Relaxed point defects in CdZn3O4 (P21)

Each is one defect in a periodic cell, named by the atoms that it adds and removes. Nearby atoms may have rearranged, and its site needn't be the most stable one. Unless it was free, the lattice is the bulk crystal's, which may come from another functional.

O in place of one Zn atom (Cd8O33Zn23, charge -2), relaxed in r2SCAN:
64
Lattice="-5.7678 5.2835 -6.6937 -5.7678 -5.2835 -6.6937 -5.8029 5.2835 6.6635" pbc="T T T"
O -12.121 1.982 -10.675
Zn -9.12 0.03 -9.331
O -9.144 2.022 -9.196
Zn -11.012 2.679 -9.213
Zn -8.28 -2.564 -7.604
O -12.021 2.183 -7.623
Zn -13.973 2.59 -7.565
Zn -8.167 2.649 -7.565
O -8.459 -0.606 -7.536
O -16.24 5.543 -6.179
Cd -5.18 -2.813 -5.789
Zn -9.082 0.054 -5.813
O -8.924 2.025 -5.846
Cd -5.097 2.447 -5.837
Cd -10.997 2.741 -5.804
O -10.955 4.959 -5.752
Zn -9.02 5.306 -5.826
O -10.961 -0.492 -5.723
O -5.216 -0.438 -5.741
O -5.732 4.557 -5.667
O -8.146 -0.615 -4.226
Zn -6.264 -0.028 -4.159
Zn -13.925 2.617 -4.193
O -8.212 4.615 -4.17
Zn -12.099 5.285 -4.175
Zn -8.17 -2.582 -4.135
O -6.313 1.949 -4.051
O -12.044 1.967 -4.071
Zn -8.132 2.635 -4.142
O -13.809 4.511 -3.975
Zn -6.382 5.322 -4.013
O -12.102 7.251 -4.029
O -10.961 4.627 -2.698
O -5.189 4.63 -2.661
O -5.206 -0.653 -2.639
Zn -9.143 -0.026 -2.552
Zn -11.01 2.678 -2.579
Zn -5.244 2.668 -2.59
Zn -9.175 5.345 -2.606
O -9.173 7.303 -2.569
Zn -3.392 0.029 -2.526
O -9.155 1.984 -2.549
O -3.398 2.001 -2.523
Zn -11.039 7.92 -2.526
O -8.267 -0.808 -1.084
O -6.293 2.247 -0.992
O -12.159 2.365 -1.02
Zn -8.21 2.706 -0.963
O -8.305 4.717 -1.005
O -12.099 7.388 -0.981
Cd -6.369 0.022 -0.864
Cd -12.116 5.137 -0.928
Cd -6.229 5.269 -0.859
O -2.593 -0.661 -0.846
O -3.117 2.001 0.838
O -8.853 2.781 0.837
O -8.84 7.08 0.832
Cd -5.247 2.57 0.892
Zn -9.033 4.987 0.856
Zn -6.263 5.301 2.509
Zn -8.144 2.689 2.606
O -8.1 4.711 2.648
O -5.206 4.587 3.989
Cd -6.344 5.405 5.633

O in place of one Zn atom (Cd8O33Zn23, charge -4), loosely relaxed in r2SCAN:
64
Lattice="-5.7678 5.2835 -6.6937 -5.7678 -5.2835 -6.6937 -5.8029 5.2835 6.6635" pbc="T T T"
O -11.219 0.255 -12.694
O -9.74 -1.346 -11.266
O -12.056 2.043 -10.63
Zn -9.151 -0.095 -9.316
O -9.15 1.96 -9.175
Zn -10.969 2.68 -9.171
Zn -8.271 -2.446 -7.589
O -8.395 4.532 -7.615
O -11.952 2.427 -7.492
Zn -8.222 2.546 -7.509
Zn -13.919 2.646 -7.529
O -14.147 4.617 -7.514
O -8.438 -0.514 -7.393
O -5.255 -0.474 -5.961
O -10.821 5.175 -5.958
Cd -5.285 -2.704 -5.874
Cd -5.096 2.65 -5.875
Zn -15.041 5.302 -5.866
O -9.058 2.088 -5.759
Zn -8.899 5.314 -5.846
Zn -9.137 0.091 -5.712
Cd -11.108 3.123 -5.484
Zn -6.224 0.024 -4.349
O -7.954 4.651 -4.239
Zn -6.079 5.33 -4.184
Zn -8.105 -2.587 -4.132
O -8.107 -0.599 -4.132
O -12.106 1.807 -4.063
O -6.294 1.971 -4.092
Zn -8.114 2.673 -4.115
Zn -13.926 2.811 -4.105
O -13.317 4.546 -3.372
O -5.214 -0.656 -2.8
O -10.555 4.487 -2.813
Zn -10.989 2.653 -2.655
Zn -3.401 0.03 -2.594
Zn -5.218 2.793 -2.64
Zn -8.904 5.313 -2.582
Zn -9.105 0.006 -2.53
O -9.084 1.964 -2.511
O -5.317 4.775 -2.469
O -9.068 7.315 -2.499
Zn -10.97 7.925 -2.487
O -3.412 1.975 -2.433
Cd -12.138 5.183 -1.521
O -6.269 2.202 -1.055
O -12.169 2.409 -1.124
Cd -6.287 -0.011 -1.015
Zn -8.156 2.662 -0.883
O -12.084 7.429 -0.923
O -8.22 4.621 -0.845
Cd -6.206 5.483 -0.645
O -8.876 1.964 0.837
Zn -9.137 5.193 0.82
O -8.76 7.092 0.786
O -2.998 2.017 0.854
Cd -5.232 2.291 0.898
O -5.164 4.626 1.021
O -8.233 4.594 2.502
Zn -6.304 5.093 2.509
Zn -8.166 2.553 2.586
O -6.303 2.335 2.717
O -5.151 4.631 4.075
Cd -6.502 5.479 5.516

O in place of one Zn atom (Cd8O33Zn23, charge -1, atomic moments summing to 0.9 μB), loosely relaxed in r2SCAN:
64
Lattice="-5.7678 5.2835 -6.6937 -5.7678 -5.2835 -6.6937 -5.8029 5.2835 6.6635" pbc="T T T"
O -12.082 1.965 -10.743
Zn -9.116 0.009 -9.305
O -9.161 2.002 -9.195
Zn -11.017 2.682 -9.247
O -12.061 2.246 -7.651
O -14.204 4.517 -7.666
Zn -8.259 -2.574 -7.593
Zn -8.208 2.623 -7.56
O -8.419 -0.618 -7.516
Zn -14.012 2.602 -7.55
O -8.428 4.593 -7.531
O -15.913 5.545 -6.097
Cd -5.194 -2.711 -5.831
O -5.225 -0.402 -5.76
Zn -9.089 0.014 -5.796
O -8.935 1.991 -5.839
Cd -5.094 2.429 -5.83
Cd -11.008 2.712 -5.803
O -5.486 4.712 -5.791
Zn -9.071 5.326 -5.832
O -10.978 -0.496 -5.744
O -10.988 4.933 -5.747
O -8.141 -0.621 -4.187
Zn -6.27 0.012 -4.168
Zn -13.92 2.604 -4.158
Zn -8.147 2.64 -4.154
O -8.156 4.63 -4.22
Zn -12.092 5.278 -4.156
Zn -8.148 -2.598 -4.139
O -12.046 1.948 -4.06
O -6.306 1.996 -4.071
Zn -6.341 5.302 -4.051
O -12.105 7.246 -4.02
O -13.792 4.494 -3.934
O -10.935 4.619 -2.678
O -5.192 4.615 -2.68
O -5.263 -0.645 -2.631
Zn -9.155 0.008 -2.566
O -9.149 2.003 -2.553
Zn -5.25 2.647 -2.556
Zn -11.018 2.67 -2.572
Zn -9.139 5.326 -2.62
O -9.152 7.296 -2.564
Zn -11.015 7.931 -2.55
Zn -3.437 0.019 -2.525
O -3.401 1.988 -2.5
O -12.142 2.245 -1.006
O -6.318 2.185 -0.993
Zn -8.209 2.709 -0.958
O -8.294 4.715 -0.99
Cd -12.111 5.228 -0.958
O -12.093 7.486 -0.971
Cd -6.223 5.317 -0.881
Cd -6.441 -0.037 -0.842
O -3.129 2.012 0.847
O -8.882 2.736 0.84
Cd -5.271 2.563 0.875
Zn -9.028 5.01 0.862
O -8.843 7.09 0.852
Zn -6.28 5.285 2.495
Zn -8.153 2.669 2.61
O -8.125 4.694 2.652
O -5.21 4.603 3.991
Cd -6.435 5.329 5.583

O in place of one Zn atom (Cd8O33Zn23, charge -3, atomic moments summing to 0.9 μB), loosely relaxed in r2SCAN:
64
Lattice="-5.7678 5.2835 -6.6937 -5.7678 -5.2835 -6.6937 -5.8029 5.2835 6.6635" pbc="T T T"
O -11.2 -0.148 -12.637
O -12.058 2.016 -10.693
Zn -9.069 -0.11 -9.351
O -9.137 1.927 -9.211
Zn -10.963 2.652 -9.212
Zn -8.243 -2.474 -7.609
O -11.989 2.374 -7.558
Zn -13.948 2.65 -7.563
O -8.437 4.537 -7.628
Zn -8.204 2.56 -7.546
O -8.441 -0.532 -7.427
Zn -14.993 5.398 -5.984
Cd -5.307 -2.669 -5.87
O -5.257 -0.448 -5.898
O -10.867 5.121 -5.901
Zn -8.943 5.313 -5.864
O -9.021 2.058 -5.797
Cd -5.066 2.873 -5.768
Zn -9.147 0.068 -5.736
Cd -11.063 3.013 -5.595
O -15.072 4.23 -4.481
Zn -6.229 0.085 -4.307
Zn -8.119 -2.569 -4.158
O -8.097 -0.583 -4.162
O -8.039 4.661 -4.225
O -12.079 1.788 -4.109
O -6.265 2.044 -4.091
Zn -13.858 2.712 -4.124
Zn -8.126 2.675 -4.139
Zn -6.165 5.326 -4.149
O -13.104 4.358 -3.214
O -5.225 -0.674 -2.794
Zn -11.076 2.697 -2.665
Zn -9.128 0.046 -2.587
Zn -3.414 0.028 -2.608
O -9.126 2.005 -2.551
O -10.634 4.529 -2.573
Zn -8.959 5.347 -2.59
O -3.411 1.982 -2.47
Zn -5.241 2.74 -2.54
O -5.291 4.71 -2.53
O -9.085 7.335 -2.537
Zn -10.999 7.915 -2.488
Cd -12.119 5.273 -1.246
O -12.154 2.276 -1.073
Cd -6.284 -0.043 -0.995
O -6.324 2.173 -1.009
O -8.39 -0.652 -0.89
Zn -8.199 2.719 -0.938
O -8.225 4.68 -0.853
O -12.06 7.516 -0.872
Cd -6.17 5.426 -0.702
O -8.956 2.045 0.79
O -3.021 2.013 0.833
Zn -9.148 5.262 0.797
O -8.867 7.193 0.79
Cd -5.252 2.268 0.932
O -5.168 4.6 0.998
Zn -8.202 2.612 2.546
O -8.247 4.634 2.47
Zn -6.304 5.067 2.488
O -6.358 2.302 2.728
O -5.155 4.623 4.041
Cd -6.483 5.37 5.551

O in place of one Zn atom (Cd8O33Zn23, charge +1, atomic moments summing to 0.9 μB), loosely relaxed in r2SCAN:
64
Lattice="-5.7678 5.2835 -6.6937 -5.7678 -5.2835 -6.6937 -5.8029 5.2835 6.6635" pbc="T T T"
O -10.958 -0.448 -12.374
O -12.085 1.968 -10.671
O -9.156 2.409 -9.208
Zn -11.047 2.714 -9.186
O -10.685 -0.714 -9.096
O -9.337 -0.2 -8.896
O -8.742 -0.739 -7.679
Zn -8.257 -2.823 -7.645
O -12.109 2.215 -7.632
Zn -14.03 2.669 -7.6
Zn -8.201 2.711 -7.556
Cd -5.236 2.601 -5.854
O -5.295 -0.394 -5.777
O -8.924 2.03 -5.841
Cd -11.044 2.706 -5.788
O -10.911 4.921 -5.759
Zn -14.847 5.286 -5.835
Zn -9.003 5.322 -5.778
Cd -5.221 -2.612 -5.739
O -11.03 -0.454 -5.721
Zn -9.198 0.11 -5.725
O -13.768 4.496 -4.466
O -8.163 -0.614 -4.23
Zn -6.304 0.076 -4.166
Zn -13.942 2.599 -4.189
Zn -12.059 5.304 -4.191
Zn -6.238 5.33 -4.157
Zn -8.152 -2.607 -4.123
Zn -8.158 2.68 -4.119
O -8.078 4.671 -4.115
O -12.116 7.255 -4.061
O -12.094 1.932 -4.042
O -6.308 2.055 -4.03
O -10.998 4.623 -2.699
O -5.278 -0.582 -2.65
Zn -3.364 -0.164 -2.568
Zn -9.176 0 -2.602
O -3.351 1.881 -2.583
O -9.175 1.99 -2.557
Zn -11.029 2.662 -2.584
Zn -9.181 5.327 -2.57
O -9.182 7.309 -2.555
Zn -5.186 2.487 -2.52
Zn -11.072 7.918 -2.547
O -6.323 2.275 -0.972
O -12.119 2.362 -0.963
Cd -12.201 5.181 -0.982
O -12.146 7.388 -0.993
O -8.424 -0.646 -0.909
Zn -8.26 2.643 -0.916
O -8.435 4.616 -0.885
O -2.518 -0.57 -0.812
Cd -6.344 0.023 -0.848
Cd -6.385 5.302 -0.809
O -8.954 1.978 0.807
O -3.105 2.03 0.842
Zn -9.158 5.279 0.838
O -8.951 7.235 0.794
Cd -5.227 2.608 0.891
O -8.188 4.632 2.433
Zn -8.182 2.62 2.516
Zn -6.335 5.265 2.555
O -5.246 4.603 4.041
Cd -6.235 5.375 5.806

Cd in place of one O atom (Cd9O31Zn24, charge +2), loosely relaxed in r2SCAN:
64
Lattice="-5.7678 5.2835 -6.6937 -5.7678 -5.2835 -6.6937 -5.8029 5.2835 6.6635" pbc="T T T"
O -10.98 -0.475 -12.46
O -12.106 1.965 -10.772
Zn -9.203 0.026 -9.251
O -9.081 2.044 -9.31
Zn -11.052 2.633 -9.268
O -12.091 2.054 -7.738
O -8.431 -0.631 -7.573
Zn -13.903 2.704 -7.565
Zn -8.173 2.71 -7.624
Zn -8.348 -2.608 -7.543
Cd -10.829 2.305 -6.046
O -8.71 1.934 -5.896
O -10.9 4.579 -5.923
Cd -5.282 -2.601 -5.805
Zn -9.029 -0.043 -5.797
Cd -5.342 2.588 -5.849
Zn -14.882 5.289 -5.848
Zn -9.093 5.316 -5.838
O -5.192 -0.376 -5.69
O -10.988 -0.337 -5.72
Zn -11.998 4.25 -4.448
Zn -8.167 -2.644 -4.171
O -8.139 -0.653 -4.155
Zn -8.138 2.709 -4.166
O -13.901 4.691 -4.186
O -8.182 4.685 -4.192
Zn -6.295 5.29 -4.193
Zn -6.283 0.019 -4.108
O -12.105 2.198 -4.121
Zn -14.1 2.607 -4.14
O -6.327 1.98 -4.007
Cd -12.38 6.626 -3.496
O -11.081 4.728 -2.754
O -5.219 4.621 -2.714
O -5.203 -0.695 -2.646
O -10.979 -0.412 -2.648
Zn -9.061 0.108 -2.579
O -9.158 2.08 -2.567
Zn -9.185 5.346 -2.607
Zn -3.405 0.033 -2.525
O -3.427 2.009 -2.502
Zn -11.002 2.658 -2.498
Zn -5.287 2.671 -2.516
O -9.105 7.333 -2.509
Zn -10.731 8.3 -2.361
O -12.067 7.425 -1.205
O -12.182 2.372 -0.997
O -8.354 -0.607 -0.874
O -2.572 -0.626 -0.869
Cd -6.263 0.106 -0.898
O -6.303 2.336 -0.859
Zn -8.248 2.675 -0.908
O -8.492 4.64 -0.898
Cd -6.346 5.109 -0.919
Cd -12.117 5.141 -0.827
O -8.999 2.001 0.793
Zn -9.114 5.42 0.782
O -8.987 7.379 0.801
O -3.286 2.018 0.86
Cd -5.411 2.674 1.159
Zn -8.468 2.949 2.378
O -8.171 4.838 2.471
Zn -6.297 5.452 2.522
Cd -6.351 5.436 5.836

Cd in place of one O atom (Cd9O31Zn24, charge +4), loosely relaxed in r2SCAN:
64
Lattice="-5.7678 5.2835 -6.6937 -5.7678 -5.2835 -6.6937 -5.8029 5.2835 6.6635" pbc="T T T"
O -10.994 -0.418 -12.413
O -12.109 1.955 -10.691
Zn -9.028 -0.868 -9.462
O -10.941 -0.549 -9.252
Zn -11.554 3.015 -9.255
Cd -9.99 1.057 -7.841
O -8.442 -0.574 -7.582
O -11.977 2.082 -7.622
Zn -14.003 2.612 -7.623
O -14.112 4.575 -7.581
Zn -8.196 -2.662 -7.547
Zn -7.873 2.963 -7.164
O -10.934 -0.39 -5.856
O -9 1.975 -5.933
Zn -14.884 5.239 -5.884
Cd -5.156 2.654 -5.799
O -10.967 5.038 -5.794
Zn -9.043 5.376 -5.806
Cd -5.254 -2.647 -5.75
O -5.292 -0.442 -5.687
Cd -11.089 2.879 -5.693
Zn -9 -0.087 -5.624
O -13.846 4.494 -4.381
Zn -13.867 2.452 -4.307
O -8.151 4.646 -4.197
Zn -12.089 5.359 -4.201
Zn -8.192 -2.666 -4.127
O -8.073 -0.679 -4.085
Zn -6.278 0.133 -4.149
O -12.06 1.914 -4.05
O -6.365 2.076 -4.07
Zn -8.215 2.68 -4.115
Zn -6.274 5.281 -4.127
O -12.148 7.301 -4.034
O -11.047 4.62 -2.762
O -5.201 -0.495 -2.595
Zn -9.167 -0.046 -2.551
Zn -3.33 0.077 -2.571
O -9.219 1.932 -2.614
O -3.407 2.163 -2.563
Zn -11.044 2.679 -2.577
Zn -9.234 5.303 -2.649
Zn -5.361 2.652 -2.533
O -9.167 7.272 -2.542
Zn -11.038 7.926 -2.538
O -12.101 2.337 -0.976
Zn -8.423 2.58 -0.967
O -12.073 7.423 -0.964
O -2.552 -0.531 -0.864
Cd -6.373 0.211 -0.854
O -6.427 2.44 -0.928
O -8.689 4.538 -0.901
Cd -12.055 5.198 -0.933
Cd -6.642 4.985 -0.803
O -8.92 7.2 0.74
O -8.977 1.93 0.81
O -3.125 2.053 0.845
Zn -9.224 5.274 0.844
Cd -5.2 2.628 0.899
Zn -7.991 2.842 2.143
O -8.165 4.717 2.47
Zn -6.208 5.272 2.48
O -5.225 4.583 4
Cd -6.205 5.416 5.742

Cd in place of one O atom (Cd9O31Zn24, charge +3, atomic moments summing to 0.7 μB), relaxed in r2SCAN:
64
Lattice="-5.7678 5.2835 -6.6937 -5.7678 -5.2835 -6.6937 -5.8029 5.2835 6.6635" pbc="T T T"
O -10.983 -0.48 -12.473
O -12.073 1.953 -10.776
O -9.049 2.023 -9.302
Zn -11.045 2.631 -9.269
Zn -9.228 -0.007 -9.232
O -12.085 2.077 -7.736
O -8.433 -0.633 -7.56
Zn -13.904 2.703 -7.568
Zn -8.178 2.723 -7.6
Zn -8.33 -2.607 -7.54
Cd -10.828 2.335 -6.043
O -8.719 1.942 -5.889
O -10.913 4.63 -5.919
Zn -14.887 5.283 -5.853
Cd -5.264 -2.618 -5.815
Zn -9.025 -0.032 -5.789
Cd -5.348 2.587 -5.85
Zn -9.081 5.296 -5.828
O -5.176 -0.39 -5.683
O -10.994 -0.346 -5.724
Zn -12.008 4.258 -4.455
Zn -8.126 -2.644 -4.16
O -8.135 -0.657 -4.155
Zn -8.135 2.705 -4.157
O -13.902 4.724 -4.178
O -8.178 4.676 -4.185
Zn -6.296 5.278 -4.202
Zn -6.275 0.011 -4.11
O -12.109 2.206 -4.132
Zn -14.104 2.608 -4.141
O -6.327 1.969 -4.017
Cd -12.477 6.596 -3.411
O -11.102 4.768 -2.765
O -5.178 -0.705 -2.659
O -10.985 -0.439 -2.662
O -5.24 4.611 -2.708
Zn -9.067 0.117 -2.594
O -9.168 2.086 -2.562
Zn -9.189 5.331 -2.611
Zn -3.397 0.058 -2.512
O -3.426 2.028 -2.496
Zn -11.007 2.672 -2.517
Zn -5.298 2.663 -2.524
O -9.103 7.321 -2.525
Zn -10.688 8.308 -2.286
O -12.085 7.412 -1.252
O -12.169 2.388 -1.001
O -8.379 -0.614 -0.885
O -2.566 -0.62 -0.865
Cd -6.282 0.068 -0.928
O -6.318 2.301 -0.871
Zn -8.253 2.675 -0.908
O -8.497 4.637 -0.898
Cd -6.363 5.136 -0.927
Cd -12.113 5.112 -0.808
O -8.952 1.996 0.822
Zn -9.107 5.428 0.779
O -8.992 7.388 0.798
O -3.248 2.002 0.875
Cd -5.322 2.696 1.036
Zn -8.587 2.986 2.405
O -8.167 4.834 2.478
Zn -6.296 5.459 2.518
Cd -6.348 5.45 5.824

Zn in place of one O atom (Cd8O31Zn25, charge +2), relaxed in r2SCAN:
64
Lattice="-5.7678 5.2835 -6.6937 -5.7678 -5.2835 -6.6937 -5.8029 5.2835 6.6635" pbc="T T T"
O -11.966 1.888 -10.728
Zn -9.132 -0.03 -9.223
Zn -11.008 2.625 -9.224
O -8.943 2.035 -9.112
Zn -8.274 -2.612 -7.571
O -12.029 2.21 -7.612
Zn -13.968 2.632 -7.558
O -14.158 4.598 -7.574
O -8.378 -0.62 -7.498
Zn -8.777 2.881 -7.279
Cd -5.469 2.502 -6.205
Cd -5.141 -2.744 -5.808
Zn -9.126 -0.029 -5.761
O -5.228 4.718 -5.802
Zn -14.889 5.193 -5.844
O -9.127 1.969 -5.69
Cd -11.203 2.778 -5.686
O -11.009 5.025 -5.717
Zn -9.064 5.391 -5.715
O -5.143 -0.536 -5.642
Zn -7.964 -2.609 -4.185
O -6.303 2 -4.188
Zn -14.083 2.66 -4.171
O -8.133 4.63 -4.168
O -13.945 4.66 -4.172
Zn -6.237 5.199 -4.193
O -8.118 -0.629 -4.144
Zn -6.239 0.037 -4.13
Zn -8.149 2.649 -4.095
Zn -12.096 5.281 -4.117
O -12.231 1.993 -3.988
O -12.118 7.316 -3.81
Zn -10.55 8.189 -2.914
O -10.987 4.632 -2.655
O -5.177 -0.711 -2.647
Zn -3.391 0.065 -2.578
Zn -11.062 2.649 -2.561
Zn -5.292 2.666 -2.643
O -5.189 4.634 -2.649
Zn -9.126 5.251 -2.556
O -8.98 7.244 -2.581
Zn -9.082 0.095 -2.548
O -9.188 2.049 -2.51
O -3.427 2.027 -2.5
Zn -12.693 7.315 -1.911
O -6.334 2.206 -1.037
O -12.135 2.29 -0.952
Cd -6.315 -0.011 -0.933
Zn -8.233 2.679 -0.892
Cd -6.265 5.252 -0.862
O -2.656 -0.558 -0.811
O -8.385 4.646 -0.831
Cd -12.028 5.04 -0.783
O -8.85 1.901 0.831
Cd -5.297 2.513 0.824
O -9.077 7.329 0.801
O -3.146 2.06 0.895
Zn -9.092 5.359 0.866
O -5.245 4.714 1.003
Zn -8.234 2.751 2.435
O -8.169 4.684 2.516
Zn -6.308 5.342 2.502
O -5.201 4.72 4.027
Cd -6.344 5.359 5.78

Zn in place of one O atom (Cd8O31Zn25, charge +4), relaxed in r2SCAN:
64
Lattice="-5.7678 5.2835 -6.6937 -5.7678 -5.2835 -6.6937 -5.8029 5.2835 6.6635" pbc="T T T"
O -11.972 1.893 -10.816
Zn -9.146 -0.002 -9.27
Zn -11.045 2.588 -9.268
O -9.055 2.045 -9.232
O -8.227 4.479 -7.673
Zn -8.306 -2.553 -7.572
O -11.954 2.171 -7.606
Zn -13.875 2.594 -7.555
O -14.195 4.535 -7.587
O -8.408 -0.55 -7.519
Zn -8.822 2.582 -7.41
Zn -14.907 5.15 -5.869
O -5.222 4.577 -5.757
Zn -9.028 5.275 -5.814
Cd -5.175 -2.409 -5.744
Zn -9.13 -0.054 -5.745
O -5.198 -0.14 -5.725
O -9.063 1.938 -5.71
Cd -11.155 2.787 -5.681
O -10.98 5.016 -5.74
Cd -5.113 2.413 -5.626
Zn -8.011 -2.699 -4.221
O -8.124 4.606 -4.213
O -13.912 4.699 -4.197
Zn -6.237 5.203 -4.177
O -8.204 -0.721 -4.127
Zn -6.368 -0.002 -4.093
Zn -8.188 2.642 -4.08
Zn -13.95 2.709 -4.092
Zn -12.058 5.339 -4.116
O -6.385 1.944 -3.966
O -12.142 1.986 -3.946
O -12.167 7.364 -3.735
Zn -10.55 8.008 -2.854
O -5.225 -0.737 -2.685
O -10.942 4.678 -2.675
Zn -3.505 0.106 -2.603
O -5.191 4.623 -2.646
Zn -9.058 5.207 -2.567
Zn -9.171 -0.012 -2.536
O -9.222 1.94 -2.53
O -3.418 2.032 -2.505
Zn -11.014 2.695 -2.533
Zn -5.31 2.676 -2.491
O -8.936 7.194 -2.543
Cd -6.349 -0.045 -0.928
O -6.348 2.167 -0.927
O -12.129 2.468 -0.917
Zn -8.242 2.606 -0.944
Cd -12.096 5.061 -0.923
O -8.375 4.57 -0.832
Cd -6.256 5.218 -0.842
O -9.051 1.857 0.704
O -3.116 1.947 0.824
Cd -5.266 2.464 0.905
Zn -8.996 5.284 0.868
O -8.804 7.242 0.869
O -5.229 4.673 1.021
Zn -8.298 2.452 2.3
Zn -6.255 5.391 2.447
O -8.137 4.532 2.579
Zn -7.237 3.603 4.189
O -5.422 4.531 4.161
Cd -6.237 5.611 6.016

Zn in place of one O atom (Cd8O31Zn25, charge -2), loosely relaxed in r2SCAN:
64
Lattice="-5.7678 5.2835 -6.6937 -5.7678 -5.2835 -6.6937 -5.8029 5.2835 6.6635" pbc="T T T"
O -10.81 0.114 -12.245
O -12.18 2.05 -10.715
O -9.266 1.977 -9.292
Zn -11.113 2.716 -9.277
Zn -9.15 -0.022 -9.233
Zn -8.215 -2.744 -7.582
O -8.453 -0.791 -7.554
O -12.098 2.313 -7.629
Zn -14.054 2.638 -7.561
Zn -8.706 2.737 -7.588
Zn -9.11 -0.019 -5.874
Cd -5.184 -2.837 -5.827
O -5.219 -0.626 -5.805
O -11.017 -0.484 -5.751
O -9.034 1.969 -5.831
Zn -9.101 5.306 -5.784
Zn -14.676 5.41 -5.83
Cd -11.11 2.728 -5.712
O -11.038 4.951 -5.733
Cd -5.006 3.117 -5.532
Zn -6.271 0.02 -4.304
Zn -8.191 -2.56 -4.188
O -8.168 -0.588 -4.212
Zn -8.142 2.635 -4.18
O -13.906 4.641 -4.161
O -8.143 4.626 -4.188
O -6.298 1.975 -4.101
Zn -13.92 2.649 -4.128
Zn -12.049 5.319 -4.091
Zn -6.336 5.39 -4.079
O -12.11 7.29 -4.056
O -12.141 1.903 -4.012
O -5.238 -0.626 -2.765
O -10.914 4.427 -2.784
Zn -10.862 7.95 -2.763
O -5.236 4.608 -2.658
Zn -9.136 0.012 -2.577
Zn -3.41 0.055 -2.633
O -9.128 1.981 -2.559
O -3.415 2.02 -2.554
Zn -5.278 2.647 -2.558
Zn -9.165 5.254 -2.584
O -9.092 7.248 -2.564
Zn -11.034 2.495 -2.517
Cd -6.293 -0.057 -0.952
O -12.144 1.995 -1.004
O -6.344 2.159 -1.037
Zn -8.215 2.712 -0.953
Cd -12.09 5.166 -1.041
O -8.415 -0.668 -0.868
O -2.816 -0.607 -0.887
O -8.377 4.671 -0.879
Cd -6.291 5.368 -0.885
Zn -12.172 7.584 -0.741
O -8.772 2.079 0.802
Cd -5.293 2.591 0.788
Zn -9.175 5.288 0.832
O -3.185 1.983 0.859
O -8.919 7.251 0.876
O -8.198 4.654 2.481
Zn -6.321 5.249 2.512
Zn -8.19 2.684 2.563
O -5.206 4.598 3.986
Cd -6.329 5.02 5.935

Zn in place of one O atom (Cd8O31Zn25, charge +3, atomic moments summing to 0.6 μB), relaxed in r2SCAN:
64
Lattice="-5.7678 5.2835 -6.6937 -5.7678 -5.2835 -6.6937 -5.8029 5.2835 6.6635" pbc="T T T"
O -11.988 1.901 -10.803
Zn -9.128 -0.023 -9.253
Zn -11.052 2.604 -9.258
O -9.087 2.024 -9.226
O -8.231 4.473 -7.664
Zn -8.252 -2.524 -7.571
O -11.982 2.177 -7.603
O -14.195 4.542 -7.582
O -8.335 -0.537 -7.514
Zn -13.903 2.59 -7.531
Zn -8.68 2.52 -7.407
Cd -5.281 2.422 -5.919
Zn -14.905 5.147 -5.853
Cd -5.227 -2.451 -5.805
Zn -9.02 5.29 -5.807
O -5.196 -0.257 -5.72
Zn -9.099 -0.07 -5.748
O -9.058 1.929 -5.702
Cd -11.124 2.782 -5.701
O -5.212 4.603 -5.715
O -10.974 5.016 -5.733
Zn -8.034 -2.684 -4.197
O -8.125 4.598 -4.202
O -13.913 4.676 -4.192
O -8.178 -0.704 -4.117
Zn -6.327 0.006 -4.108
Zn -8.159 2.62 -4.077
Zn -13.99 2.679 -4.118
Zn -6.235 5.211 -4.149
Zn -12.067 5.32 -4.113
O -12.147 1.997 -3.97
O -6.334 1.96 -4.046
O -12.176 7.355 -3.797
O -5.219 -0.719 -2.661
Zn -10.646 7.878 -2.67
Zn -3.489 0.105 -2.567
O -5.181 4.62 -2.625
O -10.964 4.701 -2.637
Zn -9.062 5.186 -2.552
Zn -9.186 -0.02 -2.543
O -9.23 1.951 -2.534
O -3.401 2.033 -2.484
Zn -11.039 2.733 -2.526
Zn -5.291 2.662 -2.548
O -8.94 7.181 -2.536
O -6.335 2.18 -0.957
O -12.134 2.366 -0.957
Cd -6.354 -0.034 -0.919
Zn -8.241 2.602 -0.938
Cd -12.076 5.472 -0.929
O -8.368 4.569 -0.811
Cd -6.256 5.221 -0.838
O -9.051 1.855 0.709
O -3.112 1.964 0.823
Cd -5.266 2.476 0.904
Zn -9.032 5.292 0.884
O -8.901 7.25 0.867
O -5.21 4.689 1.014
Zn -8.343 2.479 2.318
Zn -6.23 5.391 2.459
O -8.121 4.54 2.604
O -5.384 4.51 4.144
Zn -7.205 3.58 4.203
Cd -6.223 5.544 6.015
